Relaxed structures: Fm-3m BaS(100) on Fm-3m SrS(100)

8 cells of BaS(100) on 9 of SrS(100), with [010] along [011]; the film is strained by +0.0% and +0.0% in the plane and +0.2% along its normal. The learned potential PET-MAD placed the film on the substrate, for up to three pairs of terminations. DFT then relaxed up to 6 Å on each side of the interface, with the rest of the substrate held and the rest of the film rigid, and the same atoms of each slab alone.

The interface (48 Ba, 102 S and 54 Sr atoms), relaxed in r2SCAN+rVV10:
204
Lattice="12.7808 0 0 0 12.7808 0 0 0 48" pbc="T T F"
S 0.004 0.003 6.831
S 4.264 0.003 6.831
S 8.524 0.003 6.831
S 0.004 4.264 6.831
S 4.264 4.264 6.831
S 8.524 4.264 6.831
S 0.004 8.524 6.831
S 4.264 8.524 6.831
S 8.524 8.524 6.831
Sr 2.134 2.133 6.877
Sr 6.394 2.133 6.877
Sr 10.654 2.133 6.877
Sr 2.134 6.393 6.877
Sr 6.394 6.393 6.877
Sr 10.654 6.393 6.877
Sr 2.134 10.653 6.877
Sr 6.394 10.653 6.877
Sr 10.654 10.653 6.877
Sr 0.005 0.004 9.819
Sr 4.265 0.004 9.819
Sr 8.525 0.004 9.819
S 2.133 2.134 9.834
S 6.393 2.134 9.834
S 10.654 2.134 9.834
Sr 0.005 4.264 9.819
Sr 4.265 4.264 9.819
Sr 8.525 4.264 9.819
S 2.133 6.395 9.834
S 6.393 6.395 9.834
S 10.654 6.395 9.834
Sr 0.005 8.524 9.819
Sr 4.265 8.524 9.819
Sr 8.525 8.524 9.819
S 2.133 10.655 9.834
S 6.393 10.655 9.834
S 10.654 10.655 9.834
S 0 0 12.841
S 4.26 0 12.841
S 8.521 0 12.841
Sr 2.13 2.13 12.841
Sr 6.39 2.13 12.841
Sr 10.651 2.13 12.841
S 0 4.26 12.841
S 4.26 4.26 12.841
S 8.521 4.26 12.841
Sr 2.13 6.39 12.841
Sr 6.39 6.39 12.841
Sr 10.651 6.39 12.841
S 0 8.521 12.841
S 4.26 8.521 12.841
S 8.521 8.521 12.841
Sr 2.13 10.651 12.841
Sr 6.39 10.651 12.841
Sr 10.651 10.651 12.841
Sr 0 0 15.853
Sr 4.26 0 15.853
Sr 8.521 0 15.853
S 2.13 2.13 15.853
S 6.39 2.13 15.853
S 10.651 2.13 15.853
Sr 0 4.26 15.853
Sr 4.26 4.26 15.853
Sr 8.521 4.26 15.853
S 2.13 6.39 15.853
S 6.39 6.39 15.853
S 10.651 6.39 15.853
Sr 0 8.521 15.853
Sr 4.26 8.521 15.853
Sr 8.521 8.521 15.853
S 2.13 10.651 15.853
S 6.39 10.651 15.853
S 10.651 10.651 15.853
S 4.258 4.26 18.829
Sr 10.653 10.648 18.83
S 4.262 0.029 18.867
Sr 2.114 2.108 18.86
Sr 6.408 2.113 18.862
Sr 10.65 2.17 18.878
S 0.032 4.258 18.868
S 8.492 4.258 18.866
Sr 10.65 6.349 18.878
Sr 2.112 6.408 18.86
Sr 6.41 6.404 18.861
S 4.262 8.488 18.868
S 8.531 8.533 18.858
S 12.769 8.53 18.859
Sr 2.17 10.65 18.88
Sr 6.348 10.649 18.88
S 8.532 12.766 18.858
S 12.767 12.77 18.859
Sr 4.256 4.26 21.651
S 10.647 2.194 21.837
S 10.647 6.324 21.831
Sr 8.545 8.548 21.771
Sr 12.754 8.543 21.781
S 6.322 10.649 21.844
S 2.195 10.65 21.829
Sr 8.546 12.748 21.768
Sr 12.749 12.757 21.779
Sr 4.263 0.065 21.924
S 2.109 2.099 21.894
S 6.415 2.107 21.894
Sr 0.071 4.257 21.914
Sr 8.457 4.256 21.926
S 2.105 6.415 21.895
S 6.419 6.408 21.893
Sr 4.264 8.447 21.919
S 10.654 10.647 21.891
S 4.332 0.977 25.207
S 1.083 4.227 25.209
S 7.583 4.229 25.209
S 4.332 7.478 25.207
S 10.735 0.977 25.337
Ba 1.171 1.058 25.278
Ba 7.503 1.061 25.283
Ba 4.343 4.222 25.342
Ba 10.722 4.222 25.258
Ba 1.171 7.391 25.275
Ba 7.504 7.392 25.282
S 10.734 7.474 25.344
S 1.088 10.612 25.349
Ba 4.343 10.618 25.252
S 7.585 10.615 25.334
Ba 10.725 10.617 25.264
Ba 4.335 1.002 28.427
Ba 10.731 1.01 28.428
S 1.166 1.055 28.422
S 7.508 1.055 28.416
Ba 1.114 4.226 28.424
S 4.339 4.225 28.371
Ba 7.56 4.227 28.43
S 10.725 4.224 28.413
S 1.167 7.396 28.425
Ba 4.335 7.449 28.425
S 7.508 7.397 28.419
Ba 10.731 7.44 28.429
Ba 1.124 10.614 28.429
S 4.341 10.617 28.412
Ba 7.552 10.615 28.428
S 10.726 10.617 28.489
Ba 1.142 1.03 31.63
S 4.338 1.03 31.63
Ba 7.533 1.03 31.63
S 10.728 1.03 31.63
S 1.142 4.226 31.63
Ba 4.338 4.226 31.63
S 7.533 4.226 31.63
Ba 10.728 4.226 31.63
Ba 1.142 7.421 31.63
S 4.338 7.421 31.63
Ba 7.533 7.421 31.63
S 10.728 7.421 31.63
S 1.142 10.616 31.63
Ba 4.338 10.616 31.63
S 7.533 10.616 31.63
Ba 10.728 10.616 31.63
S 1.142 1.03 34.832
Ba 4.338 1.03 34.832
S 7.533 1.03 34.832
Ba 10.728 1.03 34.832
Ba 1.142 4.226 34.832
S 4.338 4.226 34.832
Ba 7.533 4.226 34.832
S 10.728 4.226 34.832
S 1.142 7.421 34.832
Ba 4.338 7.421 34.832
S 7.533 7.421 34.832
Ba 10.728 7.421 34.832
Ba 1.142 10.616 34.832
S 4.338 10.616 34.832
Ba 7.533 10.616 34.832
S 10.728 10.616 34.832
Ba 1.146 1.032 38.038
S 4.339 1.033 38.047
Ba 7.537 1.032 38.038
S 10.729 1.033 38.047
S 1.144 4.228 38.047
Ba 4.341 4.228 38.038
S 7.534 4.228 38.047
Ba 10.732 4.228 38.038
Ba 1.146 7.423 38.038
S 4.339 7.423 38.047
Ba 7.537 7.423 38.038
S 10.729 7.423 38.047
S 1.144 10.618 38.047
Ba 4.341 10.618 38.038
S 7.534 10.618 38.047
Ba 10.732 10.618 38.038
S 1.146 1.029 41.172
Ba 4.34 1.027 41.176
S 7.536 1.029 41.172
Ba 10.731 1.027 41.176
Ba 1.145 4.222 41.176
S 4.341 4.224 41.172
Ba 7.536 4.222 41.176
S 10.732 4.224 41.172
S 1.146 7.419 41.172
Ba 4.34 7.418 41.176
S 7.536 7.419 41.172
Ba 10.731 7.418 41.176
Ba 1.145 10.613 41.176
S 4.341 10.615 41.172
Ba 7.536 10.613 41.176
S 10.732 10.615 41.172

The strained slab of Fm-3m BaS(100) alone (48 Ba and 48 S atoms), relaxed in r2SCAN+rVV10:
96
Lattice="12.7808 0 0 0 12.7808 0 0 0 30.24" pbc="T T F"
Ba 1.148 1.028 7.175
S 4.343 1.029 7.184
Ba 7.537 1.029 7.177
S 10.733 1.03 7.179
S 1.148 4.223 7.183
Ba 4.343 4.221 7.184
S 7.538 4.223 7.184
Ba 10.733 4.223 7.175
Ba 1.149 7.417 7.175
S 4.343 7.419 7.184
Ba 7.536 7.416 7.177
S 10.734 7.418 7.179
S 1.148 10.615 7.177
Ba 4.343 10.612 7.173
S 7.538 10.614 7.179
Ba 10.732 10.613 7.169
S 1.142 1.03 10.31
Ba 4.339 1.028 10.316
S 7.535 1.031 10.31
Ba 10.73 1.028 10.314
Ba 1.143 4.226 10.316
S 4.339 4.227 10.312
Ba 7.537 4.226 10.317
S 10.729 4.228 10.309
S 1.142 7.423 10.308
Ba 4.338 7.423 10.316
S 7.534 7.423 10.31
Ba 10.731 7.422 10.313
Ba 1.142 10.617 10.312
S 4.339 10.617 10.309
Ba 7.535 10.616 10.313
S 10.729 10.618 10.304
Ba 1.143 1.03 13.525
S 4.339 1.03 13.525
Ba 7.534 1.03 13.525
S 10.729 1.03 13.525
S 1.143 4.225 13.525
Ba 4.339 4.225 13.525
S 7.534 4.225 13.525
Ba 10.729 4.225 13.525
Ba 1.143 7.42 13.525
S 4.339 7.42 13.525
Ba 7.534 7.42 13.525
S 10.729 7.42 13.525
S 1.143 10.616 13.525
Ba 4.339 10.616 13.525
S 7.534 10.616 13.525
Ba 10.729 10.616 13.525
S 1.143 1.03 16.727
Ba 4.339 1.03 16.727
S 7.534 1.03 16.727
Ba 10.729 1.03 16.727
Ba 1.143 4.225 16.727
S 4.339 4.225 16.727
Ba 7.534 4.225 16.727
S 10.729 4.225 16.727
S 1.143 7.42 16.727
Ba 4.339 7.42 16.727
S 7.534 7.42 16.727
Ba 10.729 7.42 16.727
Ba 1.143 10.616 16.727
S 4.339 10.616 16.727
Ba 7.534 10.616 16.727
S 10.729 10.616 16.727
Ba 1.147 1.032 19.934
S 4.34 1.032 19.942
Ba 7.538 1.032 19.934
S 10.73 1.032 19.942
S 1.145 4.228 19.942
Ba 4.343 4.227 19.934
S 7.535 4.228 19.942
Ba 10.733 4.227 19.934
Ba 1.147 7.423 19.934
S 4.34 7.423 19.942
Ba 7.538 7.423 19.934
S 10.73 7.423 19.942
S 1.145 10.618 19.942
Ba 4.343 10.618 19.934
S 7.535 10.618 19.942
Ba 10.733 10.618 19.934
S 1.147 1.029 23.067
Ba 4.342 1.027 23.071
S 7.538 1.029 23.067
Ba 10.732 1.027 23.071
Ba 1.147 4.222 23.071
S 4.342 4.224 23.067
Ba 7.537 4.222 23.071
S 10.733 4.224 23.067
S 1.147 7.419 23.067
Ba 4.342 7.417 23.071
S 7.538 7.419 23.067
Ba 10.732 7.417 23.071
Ba 1.147 10.613 23.071
S 4.342 10.614 23.067
Ba 7.537 10.613 23.071
S 10.733 10.614 23.067
